Relaxed surfaces of Sc5Zr11B30HgBi (P3m1)

Miller indices refer to the conventional cell with roughly a = 3.2 Å, c = 61.0 Å. A slab's termination, or an adsorbate's site, needn't be the most stable one. Unless it was free, the lattice is the bulk crystal's, which may come from another functional.

A (10-10) slab (120 B, 4 Bi, 4 Hg, 20 Sc and 44 Zr atoms), relaxed in r2SCAN with the first 96 atoms held:
192
Lattice="3.1737 0 0 0 60.9873 0 0 0 26.9103" pbc="T T F"
B 1.587 -0.004 11.165
B 1.587 3.504 11.165
B 1.587 7.056 11.165
B 1.587 10.602 11.165
B 1.587 14.15 11.165
B 1.587 17.696 11.165
B 1.587 21.249 11.165
B 1.587 24.783 11.165
B 1.587 36.154 11.165
B 1.587 39.691 11.165
B 1.587 43.244 11.165
B 1.587 46.79 11.165
B 1.587 50.337 11.165
B 1.587 53.884 11.165
B 1.587 57.431 11.165
Sc 0 1.751 12.081
Zr 0 5.292 12.081
Zr 0 8.825 12.081
Zr 0 12.378 12.081
Zr 0 15.922 12.081
Zr 0 19.467 12.081
Sc 0 22.996 12.081
Sc 0 26.424 12.081
Sc 0 34.51 12.081
Sc 0 37.941 12.081
Zr 0 41.474 12.081
Zr 0 45.016 12.081
Zr 0 48.565 12.081
Zr 0 52.109 12.081
Zr 0 55.66 12.081
Zr 0 59.196 12.081
B 1.587 -0.004 12.997
B 1.587 3.504 12.997
B 1.587 7.056 12.997
B 1.587 10.601 12.997
B 1.587 14.149 12.997
B 1.587 17.696 12.997
B 1.587 21.249 12.997
B 1.587 24.775 12.997
Hg 1.587 28.837 12.997
Bi 1.587 31.927 12.997
B 1.587 36.172 12.997
B 1.587 39.691 12.997
B 1.587 43.244 12.997
B 1.587 46.79 12.997
B 1.587 50.337 12.997
B 1.587 53.884 12.997
B 1.587 57.431 12.997
B 0 -0.004 13.913
B 0 3.504 13.913
B 0 7.056 13.913
B 0 10.602 13.913
B 0 14.15 13.913
B 0 17.696 13.913
B 0 21.249 13.913
B 0 24.783 13.913
B 0 36.154 13.913
B 0 39.691 13.913
B 0 43.244 13.913
B 0 46.79 13.913
B 0 50.337 13.913
B 0 53.884 13.913
B 0 57.431 13.913
Sc 1.587 1.751 14.829
Zr 1.587 5.292 14.829
Zr 1.587 8.825 14.829
Zr 1.587 12.378 14.829
Zr 1.587 15.922 14.829
Zr 1.587 19.467 14.829
Sc 1.587 22.996 14.829
Sc 1.587 26.424 14.829
Sc 1.587 34.51 14.829
Sc 1.587 37.941 14.829
Zr 1.587 41.474 14.829
Zr 1.587 45.016 14.829
Zr 1.587 48.565 14.829
Zr 1.587 52.109 14.829
Zr 1.587 55.66 14.829
Zr 1.587 59.196 14.829
B 0 -0.004 15.746
B 0 3.504 15.746
B 0 7.056 15.746
B 0 10.601 15.746
B 0 14.149 15.746
B 0 17.696 15.746
B 0 21.249 15.746
B 0 24.775 15.746
Hg 0 28.837 15.746
Bi 0 31.927 15.746
B 0 36.172 15.746
B 0 39.691 15.746
B 0 43.244 15.746
B 0 46.79 15.746
B 0 50.337 15.746
B 0 53.884 15.746
B 0 57.431 15.746
B 1.587 10.523 7.837
B 1.587 14.118 7.819
B 1.587 17.692 7.829
B 1.587 46.791 7.849
B 1.587 53.812 7.834
B 1.587 57.429 7.825
B 1.587 0.075 7.88
B 1.587 21.266 7.865
B 1.587 24.91 7.917
B 1.587 36.133 7.898
B 1.587 39.754 7.874
B 0 14.123 8.344
B 0 53.794 8.347
B 0 57.428 8.345
B 0 0.082 8.37
B 0 10.502 8.352
B 0 17.69 8.35
B 0 21.262 8.365
B 0 24.914 8.389
B 0 36.104 8.372
B 0 39.777 8.36
B 0 46.792 8.356
Zr 1.587 12.328 9.332
Zr 1.587 15.904 9.344
Zr 1.587 55.621 9.329
Zr 1.587 59.22 9.338
Sc 1.587 1.852 9.396
Zr 1.587 5.281 9.437
Zr 1.587 8.756 9.375
Zr 1.587 19.465 9.359
Sc 1.587 23.058 9.363
Sc 1.587 26.6 9.443
Sc 1.587 34.38 9.369
Sc 1.587 37.95 9.364
Zr 1.587 41.534 9.392
Zr 1.587 45.02 9.372
Zr 1.587 48.563 9.372
Zr 1.587 52.061 9.384
Bi 0 31.879 9.689
B 0 10.56 10.249
B 0 14.133 10.25
Hg 0 28.974 10.162
B 0 46.794 10.247
B 0 53.849 10.25
B 0 57.423 10.249
B 0 0.039 10.262
B 0 3.549 10.294
B 0 7.024 10.278
B 0 17.687 10.253
B 0 21.269 10.263
B 0 24.838 10.264
B 0 36.124 10.26
B 0 39.713 10.261
B 0 43.265 10.289
B 0 50.324 10.287
B 1.587 10.653 16.639
B 1.587 14.16 16.649
B 1.587 17.688 16.648
B 1.587 21.241 16.632
B 1.587 24.796 16.635
B 1.587 36.148 16.628
B 1.587 39.658 16.62
B 1.587 46.792 16.629
B 1.587 53.92 16.642
B 1.587 57.425 16.644
B 1.587 60.926 16.622
B 1.587 3.469 16.65
B 1.587 7.098 16.662
B 1.587 43.238 16.662
B 1.587 50.346 16.664
Sc 0 1.653 17.52
Zr 0 8.888 17.538
Zr 0 12.401 17.494
Zr 0 15.929 17.506
Zr 0 19.469 17.493
Sc 0 22.993 17.469
Sc 0 37.937 17.457
Zr 0 41.451 17.541
Zr 0 45.013 17.539
Zr 0 48.566 17.542
Zr 0 52.125 17.55
Zr 0 55.687 17.495
Zr 0 59.179 17.49
Zr 0 5.303 17.59
Sc 0 26.409 17.583
Sc 0 34.547 17.643
B 1.587 3.431 18.542
B 1.587 7.139 18.561
B 1.587 43.234 18.557
B 1.587 50.344 18.552
Hg 1.587 28.863 18.664
B 0 3.441 19.03
Bi 1.587 32.185 18.96
B 0 7.11 19.07
B 0 43.226 19.055
B 0 50.339 19.058

A (01-11) slab (120 B, 4 Bi, 4 Hg, 20 Sc and 44 Zr atoms), relaxed in r2SCAN with the first 101 atoms held:
192
Lattice="3.1737 0 0 -1.5869 61.0492 0 0 0 29.1664" pbc="T T F"
B 0 21.392 11.715
B 1.587 39.857 11.8
Zr 0 59.383 11.837
B 0 17.843 11.875
B 0 14.3 12.035
B 1.587 36.324 11.959
Zr 0 55.851 11.996
B 0 10.756 12.194
Zr 0 52.303 12.156
Zr 0 48.763 12.316
B 0 7.214 12.354
B 0 3.665 12.514
B 1.587 24.964 12.471
Zr 0 45.218 12.475
B 1.587 21.433 12.63
Zr 0 41.68 12.635
B 0 0.161 12.672
B 1.587 17.884 12.79
Sc 0 38.15 12.794
B 1.587 57.662 12.832
B 1.587 14.341 12.95
Sc 0 34.722 12.949
B 1.587 54.119 12.991
B 1.587 10.797 13.11
B 1.587 50.575 13.151
B 1.587 7.255 13.269
Sc 0 26.645 13.313
B 1.587 47.031 13.311
B 1.587 3.707 13.429
Sc 0 23.22 13.467
B 1.587 43.489 13.471
B 1.587 0.202 13.587
Zr 0 19.694 13.626
B 1.587 39.939 13.63
B 0 57.703 13.747
Zr 0 16.153 13.785
B 1.587 36.424 13.789
Zr 0 12.612 13.945
B 0 54.16 13.907
Bi 1.587 32.183 13.98
Zr 0 9.064 14.105
Hg 1.587 29.096 14.119
B 0 50.616 14.066
B 0 47.073 14.226
Zr 0 5.534 14.264
B 1.587 25.038 14.302
Sc 0 1.996 14.423
B 0 43.53 14.386
B 1.587 21.516 14.461
B 0 39.981 14.546
B 1.587 17.966 14.621
Zr 1.587 59.507 14.583
B 0 36.448 14.705
Zr 1.587 55.975 14.742
B 1.587 14.424 14.78
B 1.587 10.879 14.94
Zr 1.587 52.427 14.902
B 1.587 7.337 15.1
Zr 1.587 48.887 15.061
B 0 25.088 15.217
Zr 1.587 45.342 15.221
B 1.587 3.789 15.26
B 1.587 0.285 15.418
B 0 21.557 15.376
Zr 1.587 41.803 15.381
B 0 18.008 15.536
Sc 1.587 38.274 15.54
B 0 57.786 15.578
B 0 14.465 15.696
Sc 1.587 34.846 15.694
B 0 54.242 15.737
B 0 10.921 15.855
B 0 50.699 15.897
B 0 7.379 16.015
Sc 1.587 26.769 16.058
B 0 47.155 16.057
B 0 3.83 16.175
Sc 1.587 23.344 16.213
B 0 43.612 16.216
B 0 0.326 16.333
Zr 1.587 19.818 16.372
B 0 40.063 16.376
Zr 1.587 16.277 16.531
B 0 36.548 16.535
B 1.587 57.827 16.493
Zr 1.587 12.736 16.691
Bi 0 32.307 16.726
B 1.587 54.284 16.652
B 1.587 50.74 16.812
Zr 1.587 9.188 16.851
Hg 0 29.22 16.865
Zr 1.587 5.658 17.01
B 0 25.162 17.048
B 1.587 47.197 16.972
B 1.587 43.654 17.132
Sc 1.587 2.12 17.169
B 0 21.64 17.207
B 1.587 40.105 17.291
Zr 0 59.63 17.329
B 0 18.09 17.366
B 1.587 36.571 17.451
B 1.587 53.986 7.821
B 1.587 50.351 7.975
B 1.587 46.727 8.152
B 0 54.029 8.318
B 1.587 39.769 8.515
B 0 50.373 8.496
B 1.587 36.156 8.696
B 0 46.734 8.663
B 0 39.815 8.998
B 1.587 24.939 9.221
B 0 36.147 9.172
B 1.587 21.3 9.328
Zr 1.587 55.883 9.277
Zr 1.587 52.229 9.396
B 1.587 17.73 9.453
B 1.587 14.172 9.604
Zr 1.587 48.607 9.559
B 0 24.965 9.693
B 1.587 10.588 9.786
B 0 21.317 9.827
Zr 1.587 45.044 9.782
B 0 17.753 9.975
Zr 1.587 41.616 9.954
B 0 14.2 10.131
Sc 1.587 38.033 10.082
Sc 1.587 34.47 10.245
B 0 54.063 10.223
B 0 57.457 10.193
B 1.587 0.122 10.299
B 0 10.591 10.302
B 0 50.453 10.391
B 0 46.876 10.556
Sc 1.587 23.155 10.749
Sc 1.587 26.699 10.667
Bi 0 31.985 10.677
B 0 0.126 10.78
B 0 43.376 10.78
Zr 1.587 19.568 10.903
B 0 39.835 10.897
B 1.587 57.591 10.981
Zr 1.587 16.019 11.052
B 0 36.253 11.057
B 1.587 54.085 11.133
Zr 1.587 12.455 11.199
Hg 0 29.104 11.28
B 1.587 50.494 11.297
Zr 1.587 8.894 11.404
B 1.587 46.918 11.462
Zr 1.587 5.401 11.622
B 0 24.975 11.569
Sc 1.587 1.957 11.735
B 1.587 43.406 11.66
B 0 14.561 17.537
Zr 0 56.145 17.485
Zr 0 52.541 17.567
B 0 11.036 17.691
Zr 0 49.023 17.725
B 0 7.493 17.869
B 1.587 25.223 17.935
Zr 0 45.469 17.939
B 0 3.888 18.01
B 1.587 21.672 18.093
Zr 0 41.91 18.095
B 0 0.35 18.151
Sc 0 38.393 18.169
B 1.587 18.124 18.268
B 1.587 14.604 18.432
B 1.587 57.887 18.384
Sc 0 35.007 18.506
B 1.587 11.104 18.58
B 1.587 7.554 18.773
Sc 0 26.878 18.809
B 1.587 3.909 18.912
Sc 0 23.46 18.85
B 1.587 0.391 19.03
Zr 0 19.942 19.032
B 1.587 43.737 19.025
Zr 0 16.412 19.209
B 0 58.072 19.172
Zr 0 12.891 19.358
B 0 43.745 19.528
Zr 0 9.385 19.561
Zr 0 5.789 19.77
Hg 1.587 29.376 19.781
Sc 0 2.12 19.857
Bi 1.587 32.707 19.928
Zr 1.587 59.692 19.99
B 1.587 7.675 20.661
B 1.587 3.953 20.803
B 0 7.669 21.168
B 0 3.985 21.287

A (10-14) slab (120 B, 4 Bi, 4 Hg, 20 Sc and 44 Zr atoms), relaxed in r2SCAN with the first 115 atoms held:
192
Lattice="3.1737 0 0 0 61.9703 0 0 0 30.039" pbc="T T F"
B 1.587 55.708 11.736
B 1.587 15.302 11.899
Sc 0 20.681 11.938
Sc 1.587 35.876 11.885
B 0 41.258 11.924
B 0 0.848 12.087
Zr 1.587 6.247 12.129
B 0 11.65 12.172
B 1.587 48.401 12.281
Zr 0 53.802 12.323
B 1.587 59.203 12.366
B 1.587 18.799 12.53
Sc 0 24.055 12.546
B 0 33.973 12.472
Zr 1.587 39.354 12.511
B 0 44.748 12.553
B 0 4.343 12.717
Zr 1.587 9.743 12.759
B 0 15.139 12.801
B 1.587 51.892 12.91
B 1.587 0.685 12.988
Zr 0 57.281 12.95
B 0 37.436 13.097
Zr 1.587 42.839 13.14
B 1.587 22.269 13.155
B 0 48.239 13.182
B 0 7.833 13.346
Zr 1.587 13.231 13.388
B 0 18.636 13.431
B 1.587 33.793 13.371
B 1.587 55.383 13.539
B 1.587 4.181 13.618
Sc 0 60.767 13.579
B 0 40.932 13.727
Zr 1.587 46.332 13.769
B 0 51.729 13.811
Hg 1.587 26.266 13.876
B 0 11.324 13.975
Zr 1.587 16.72 14.017
Sc 0 32.012 13.981
B 1.587 37.274 13.998
B 0 22.115 14.059
Zr 0 2.282 14.207
B 1.587 7.67 14.247
B 1.587 58.878 14.169
Bi 1.587 29.308 14.424
B 0 44.422 14.356
Zr 1.587 49.819 14.398
B 0 55.22 14.441
B 0 14.814 14.604
Sc 1.587 20.193 14.643
Sc 0 35.389 14.59
B 1.587 40.77 14.629
B 1.587 0.36 14.792
Zr 0 5.76 14.834
B 1.587 11.162 14.877
B 0 47.913 14.985
Zr 1.587 53.315 15.028
B 0 58.716 15.071
B 0 18.311 15.235
B 1.587 33.485 15.177
Zr 0 38.866 15.216
Sc 1.587 23.567 15.251
B 1.587 44.26 15.258
B 1.587 3.856 15.422
Zr 0 9.256 15.464
B 1.587 14.652 15.506
B 0 51.404 15.615
B 0 0.198 15.693
Zr 1.587 56.794 15.655
B 1.587 36.948 15.802
Zr 0 42.352 15.845
B 0 21.781 15.86
B 1.587 47.751 15.887
B 1.587 7.345 16.051
Zr 0 12.743 16.093
B 1.587 18.148 16.136
B 0 33.305 16.076
B 0 54.895 16.244
B 0 3.693 16.323
Sc 1.587 60.28 16.284
B 1.587 40.445 16.432
Zr 0 45.844 16.474
B 1.587 51.242 16.516
Hg 0 25.779 16.581
B 1.587 10.837 16.68
Zr 0 16.232 16.722
Sc 1.587 31.524 16.686
B 0 36.786 16.703
B 1.587 21.627 16.763
Zr 1.587 1.795 16.912
B 0 58.39 16.874
B 0 7.183 16.952
Bi 0 28.82 17.129
B 1.587 43.935 17.061
Zr 0 49.332 17.103
B 1.587 54.732 17.146
B 1.587 14.327 17.309
Sc 0 19.706 17.348
Sc 1.587 34.901 17.294
B 0 40.282 17.334
Zr 1.587 5.272 17.539
B 0 61.843 17.496
B 0 10.674 17.582
B 1.587 47.426 17.69
Zr 0 52.827 17.733
B 1.587 58.228 17.776
B 1.587 17.824 17.94
B 0 32.998 17.882
Zr 1.587 38.378 17.921
Sc 0 23.079 17.956
B 0 43.773 17.963
B 0 3.368 18.127
Zr 1.587 8.768 18.169
B 0 14.164 18.211
B 1.587 52.712 7.813
B 0 8.629 8.24
B 0 52.596 8.302
B 1.587 56.278 8.45
B 1.587 8.523 8.73
B 0 12.201 8.88
Zr 1.587 50.65 9.019
B 0 56.189 8.961
B 1.587 59.848 9.14
B 0 45.263 9.277
Zr 0 6.564 9.431
B 1.587 12.112 9.394
B 0 15.721 9.513
Zr 1.587 54.234 9.61
B 0 59.771 9.624
B 0 48.974 9.715
B 1.587 45.175 9.755
Zr 0 10.159 10.041
B 1.587 15.623 10.027
B 1.587 4.868 10.133
B 0 19.2 10.152
B 0 52.309 10.187
Zr 1.587 57.777 10.254
Zr 0 43.18 10.455
B 1.587 48.732 10.471
B 1.587 8.245 10.61
Zr 0 13.693 10.693
B 1.587 19.106 10.653
B 1.587 37.886 10.712
B 0 22.675 10.772
B 0 55.856 10.832
B 0 4.618 10.878
Sc 1.587 61.343 10.945
Zr 0 46.85 11.031
B 1.587 41.495 11.143
B 1.587 52.171 11.086
B 0 37.784 11.203
B 1.587 11.791 11.266
Zr 0 17.188 11.337
B 1.587 22.625 11.27
Zr 1.587 2.786 11.534
B 0 8.103 11.51
B 0 59.397 11.483
B 1.587 44.883 11.639
Zr 0 50.311 11.748
Zr 0 56.321 18.277
B 1.587 61.695 18.395
B 0 36.489 18.523
Zr 1.587 41.824 18.539
B 0 47.164 18.483
B 1.587 21.279 18.566
Zr 1.587 12.268 18.73
B 0 17.659 18.81
B 1.587 32.83 18.767
B 1.587 3.141 18.907
Sc 0 59.753 18.94
Zr 1.587 45.435 19.089
B 0 39.962 19.209
Zr 1.587 15.764 19.344
Hg 1.587 25.267 19.342
B 0 21.145 19.442
Sc 0 30.931 19.357
B 1.587 36.32 19.386
Zr 0 1.426 19.595
Sc 1.587 19.224 19.949
Sc 0 34.388 20.011
B 1.587 39.678 19.962
Bi 1.587 28.245 20.277
B 1.587 61.379 20.266
B 1.587 32.477 20.538
Zr 0 37.941 20.553
Sc 1.587 22.555 20.66
B 0 61.291 20.721
B 0 32.216 21.287
Hg 0 24.764 22.228
Sc 1.587 30.843 22.325
Bi 0 28.262 23.372

A (01-18) slab (120 B, 4 Bi, 4 Hg, 20 Sc and 44 Zr atoms), relaxed in r2SCAN with the first 106 atoms held:
192
Lattice="3.1737 0 0 0 64.83 0 0 0 29.1062" pbc="T T F"
B 1.587 49.529 11.728
B 0 3.53 11.756
Sc 0 62.748 11.832
B 1.587 11.136 11.936
B 0 57.134 11.908
Zr 1.587 5.506 12.018
B 0 18.746 12.114
B 1.587 64.708 12.099
Zr 0 13.114 12.197
B 0 34.633 12.229
B 0 7.487 12.277
Sc 1.587 20.701 12.383
B 1.587 42.234 12.41
B 1.587 15.093 12.457
Sc 1.587 36.624 12.485
B 0 22.685 12.641
B 0 49.84 12.59
Zr 0 44.212 12.671
Bi 1.587 30.345 12.801
B 0 38.581 12.754
B 1.587 57.445 12.77
B 1.587 46.192 12.931
Zr 1.587 51.817 12.851
B 0 0.189 12.961
Zr 0 59.416 13.033
B 1.587 7.798 13.139
B 0 53.798 13.111
Zr 1.587 2.182 13.216
B 0 15.404 13.319
B 1.587 61.408 13.289
Zr 0 9.779 13.399
B 0 4.152 13.48
B 1.587 23.004 13.5
Zr 1.587 17.381 13.58
Sc 1.587 33.396 13.649
B 1.587 38.892 13.615
B 1.587 11.757 13.66
B 0 19.368 13.837
Sc 0 24.858 13.806
Hg 1.587 27.438 13.849
B 0 46.503 13.793
B 0 35.271 13.947
Zr 0 40.88 13.872
B 1.587 54.109 13.973
B 1.587 42.856 14.134
Zr 1.587 48.483 14.053
Zr 0 56.09 14.232
B 0 61.719 14.151
B 1.587 4.463 14.342
B 0 50.461 14.314
Sc 1.587 63.68 14.417
B 0 12.068 14.521
B 1.587 58.067 14.493
Zr 0 6.438 14.603
B 0 0.81 14.685
B 1.587 19.678 14.699
Zr 1.587 14.046 14.782
B 1.587 35.565 14.815
B 1.587 8.419 14.863
B 0 16.025 15.042
Sc 0 21.633 14.968
B 0 43.167 14.996
Sc 0 37.556 15.071
B 1.587 23.617 15.227
B 1.587 50.772 15.176
B 1.587 39.514 15.339
Zr 1.587 45.144 15.257
Bi 0 31.278 15.387
Zr 0 52.749 15.437
B 0 58.377 15.355
B 1.587 1.121 15.546
B 0 47.124 15.517
Zr 1.587 60.348 15.619
B 0 8.73 15.725
B 1.587 54.73 15.696
Zr 0 3.114 15.802
B 1.587 16.336 15.904
B 0 62.34 15.874
Zr 1.587 10.712 15.984
B 1.587 5.084 16.066
B 0 23.936 16.086
B 0 12.689 16.245
Zr 0 18.313 16.166
Sc 0 34.328 16.235
B 0 39.825 16.201
B 1.587 20.3 16.423
Sc 1.587 25.79 16.391
Hg 0 28.371 16.435
B 1.587 47.435 16.379
B 1.587 36.203 16.533
Zr 1.587 41.813 16.458
Zr 0 49.415 16.639
B 0 55.041 16.558
B 0 43.788 16.72
B 1.587 62.651 16.736
Zr 1.587 57.022 16.818
B 0 5.395 16.927
B 1.587 51.393 16.9
Sc 0 64.612 17.003
B 1.587 13 17.107
B 0 58.999 17.079
Zr 1.587 7.37 17.189
B 1.587 1.743 17.27
B 0 20.611 17.285
Zr 0 14.978 17.368
B 0 36.497 17.401
Zr 0 42.471 7.574
B 0 36.965 7.908
B 1.587 44.25 7.886
B 1.587 37.133 8.356
B 0 44.653 8.57
Zr 0 39.165 8.724
Zr 1.587 46.637 8.881
B 1.587 41.093 8.985
B 0 33.495 9.18
B 0 48.468 9.258
Zr 0 4.623 9.492
B 1.587 33.642 9.627
B 1.587 6.443 9.783
B 0 41.384 9.823
Sc 0 35.724 9.915
B 1.587 48.893 9.94
Zr 1.587 43.307 10.142
B 1.587 37.703 10.16
B 0 45.295 10.336
Zr 0 50.897 10.258
B 0 6.853 10.469
B 1.587 52.738 10.624
Zr 0 1.281 10.718
Zr 1.587 8.857 10.818
B 1.587 3.219 10.908
B 0 38.014 11.006
B 0 60.586 11.017
B 0 10.699 11.203
Sc 0 32.37 11.16
B 1.587 45.61 11.186
Zr 1.587 39.983 11.285
B 0 53.163 11.314
B 1.587 34.308 11.388
Zr 0 47.552 11.501
B 1.587 60.77 11.485
B 1.587 18.536 11.597
B 0 41.937 11.568
Zr 1.587 55.209 11.639
B 1.587 43.98 17.25
B 0 9.406 17.495
Sc 1.587 38.474 17.547
Sc 1.587 22.561 17.556
B 0 51.83 17.633
B 1.587 16.931 17.662
B 0 24.527 17.814
Zr 1.587 53.655 18.025
B 1.587 59.288 17.952
B 0 1.994 18.138
Zr 0 61.258 18.143
B 1.587 9.808 18.206
Bi 1.587 32.346 18.297
Zr 1.587 3.999 18.399
B 0 55.671 18.354
B 0 17.255 18.515
B 1.587 63.197 18.451
Zr 0 11.633 18.58
B 0 6.04 18.729
Zr 1.587 19.251 18.703
B 1.587 24.844 18.664
B 1.587 13.646 18.909
Sc 0 26.778 18.904
Sc 1.587 35.416 18.912
B 0 21.207 19.024
B 1.587 56.096 19.046
B 1.587 6.196 19.218
Hg 1.587 29.337 19.177
B 0 63.49 19.274
Zr 0 57.939 19.408
Sc 1.587 0.554 19.568
B 0 14.071 19.598
B 1.587 59.93 19.705
B 1.587 21.52 19.84
B 0 2.575 19.936
Zr 1.587 15.91 19.973
Sc 0 23.515 20.15
B 0 17.915 20.271
B 1.587 25.511 20.341
B 1.587 2.741 20.391
B 0 60.35 20.394
Zr 1.587 62.113 20.704
B 1.587 18.34 20.951
B 0 25.911 21.041
Bi 0 33.801 21.094
Zr 0 20.118 21.259
Sc 1.587 27.442 21.737
Hg 0 30.117 21.969

A (01-16) slab (120 B, 4 Bi, 4 Hg, 20 Sc and 44 Zr atoms), relaxed in r2SCAN with the first 121 atoms held:
192
Lattice="3.1737 0 0 0 63.1776 0 0 0 30.2992" pbc="T T F"
B 0 53.93 11.839
B 0 61.26 11.755
B 1.587 50.266 11.881
Zr 1.587 14.652 12.02
B 0 39.272 12.006
B 1.587 42.94 11.963
Zr 0 3.674 12.141
Zr 1.587 55.883 12.26
B 0 16.604 12.441
B 1.587 20.273 12.398
Zr 0 44.89 12.385
B 0 9.277 12.524
Sc 1.587 34.031 12.474
B 1.587 5.615 12.565
B 1.587 61.5 12.639
B 0 57.832 12.682
Sc 0 22.199 12.826
B 1.587 46.842 12.806
B 0 50.506 12.765
Zr 1.587 11.231 12.945
B 0 35.875 12.925
B 1.587 39.511 12.891
Sc 0 0.255 13.066
B 1.587 24.155 13.247
Zr 1.587 52.455 13.187
B 1.587 16.843 13.326
Zr 0 41.471 13.31
B 0 5.855 13.45
B 0 13.181 13.367
B 1.587 2.187 13.492
B 0 54.408 13.608
B 1.587 58.071 13.566
Zr 0 18.792 13.748
B 1.587 43.418 13.732
B 0 47.081 13.691
B 1.587 36.097 13.814
Zr 1.587 7.802 13.872
Bi 0 31.777 14.033
Zr 0 60.013 13.99
B 0 24.402 14.129
Zr 1.587 49.034 14.112
B 1.587 20.751 14.167
Sc 0 38.06 14.232
B 0 9.756 14.293
B 1.587 13.42 14.251
B 0 2.426 14.377
B 1.587 61.978 14.408
B 0 50.984 14.534
B 1.587 54.647 14.492
Sc 1.587 26.226 14.585
B 0 43.658 14.617
Zr 0 15.37 14.673
B 1.587 39.989 14.66
Zr 1.587 4.391 14.795
Hg 0 28.794 14.84
Zr 0 56.6 14.913
Zr 1.587 45.608 15.038
B 1.587 17.321 15.094
B 0 20.99 15.051
Sc 0 34.748 15.128
B 0 6.333 15.219
B 1.587 9.995 15.177
B 1.587 58.549 15.335
B 0 62.217 15.293
B 1.587 51.223 15.418
Sc 1.587 22.916 15.48
B 0 40.228 15.544
B 0 47.559 15.46
Zr 0 11.948 15.598
B 1.587 36.592 15.578
Sc 1.587 0.973 15.719
Zr 0 53.172 15.84
B 0 24.873 15.9
B 1.587 13.898 16.02
B 0 17.56 15.979
Zr 1.587 42.189 15.963
B 0 2.904 16.146
B 1.587 6.572 16.103
B 0 58.788 16.22
B 1.587 47.799 16.344
B 1.587 55.125 16.261
Zr 1.587 19.509 16.401
B 0 44.136 16.385
Zr 0 8.519 16.525
B 0 36.814 16.467
Zr 1.587 60.73 16.644
Bi 1.587 32.494 16.686
B 0 21.469 16.82
B 1.587 25.12 16.782
Zr 0 49.751 16.765
B 1.587 10.473 16.946
B 0 14.137 16.905
Sc 1.587 38.778 16.885
B 1.587 3.143 17.03
B 0 55.364 17.146
B 0 62.695 17.061
Sc 0 26.943 17.238
B 1.587 51.701 17.187
Zr 1.587 16.087 17.326
B 0 40.706 17.313
B 1.587 44.375 17.27
Zr 0 5.109 17.448
Hg 1.587 29.511 17.493
Zr 1.587 57.318 17.566
B 0 18.039 17.748
B 1.587 21.708 17.705
Zr 0 46.325 17.692
B 0 10.712 17.831
Sc 1.587 35.465 17.781
B 1.587 7.05 17.872
B 1.587 62.934 17.946
B 0 59.267 17.989
Sc 0 23.634 18.133
B 0 51.94 18.071
B 0 37.309 18.231
B 1.587 40.946 18.197
Zr 1.587 12.666 18.251
Sc 0 1.69 18.372
Zr 1.587 53.889 18.493
B 1.587 25.59 18.553
Zr 0 42.906 18.616
B 1.587 45.543 7.83
B 0 45.665 8.306
Zr 1.587 47.705 8.821
B 0 8.447 9.312
B 0 49.482 9.36
B 1.587 38.723 9.69
B 1.587 8.561 9.794
Zr 1.587 44.2 9.77
B 0 46.153 10.136
B 1.587 49.816 10.071
B 0 38.869 10.155
Zr 0 10.603 10.295
Zr 0 51.77 10.538
B 1.587 35.283 10.599
Zr 1.587 40.833 10.699
B 1.587 12.387 10.822
B 1.587 46.377 11.018
B 0 35.374 11.084
B 0 42.732 11.107
B 1.587 53.566 11.078
Zr 0 7.09 11.251
B 0 12.726 11.533
Zr 0 48.31 11.498
B 1.587 9.051 11.627
Sc 1.587 37.376 11.601
B 0 20.104 11.866
B 1.587 18.266 18.643
B 0 14.612 18.748
B 1.587 3.59 18.809
B 0 7.315 18.751
B 1.587 59.483 18.882
Zr 0 20.239 19.004
B 0 55.848 18.989
Zr 1.587 9.268 19.127
B 1.587 37.532 19.083
B 1.587 44.874 19.117
Zr 0 61.433 19.234
B 0 25.822 19.427
Sc 0 39.485 19.424
B 1.587 14.97 19.468
B 1.587 22.163 19.485
B 0 44.995 19.611
B 1.587 0.164 19.701
B 0 3.806 19.685
Bi 0 33.327 19.682
B 1.587 56.217 19.711
Sc 1.587 27.73 19.832
Zr 0 16.805 19.979
Zr 1.587 5.82 20.109
Zr 0 58.024 20.223
B 0 22.406 20.326
Hg 0 30.258 20.313
B 0 0.392 20.545
B 1.587 18.773 20.454
Sc 0 36.34 20.533
B 0 7.838 20.576
B 1.587 59.983 20.681
Sc 1.587 24.369 20.798
Sc 1.587 2.254 20.993
B 1.587 7.951 21.07
B 0 19.136 21.167
B 0 26.343 21.153
B 0 60.345 21.402
B 0 4.253 21.519
Zr 1.587 20.888 21.621
B 1.587 26.679 21.886
Zr 1.587 62.077 21.856
B 1.587 4.386 21.984
Bi 1.587 34.575 22.581
Sc 0 28.139 22.714
Hg 1.587 30.769 23.173
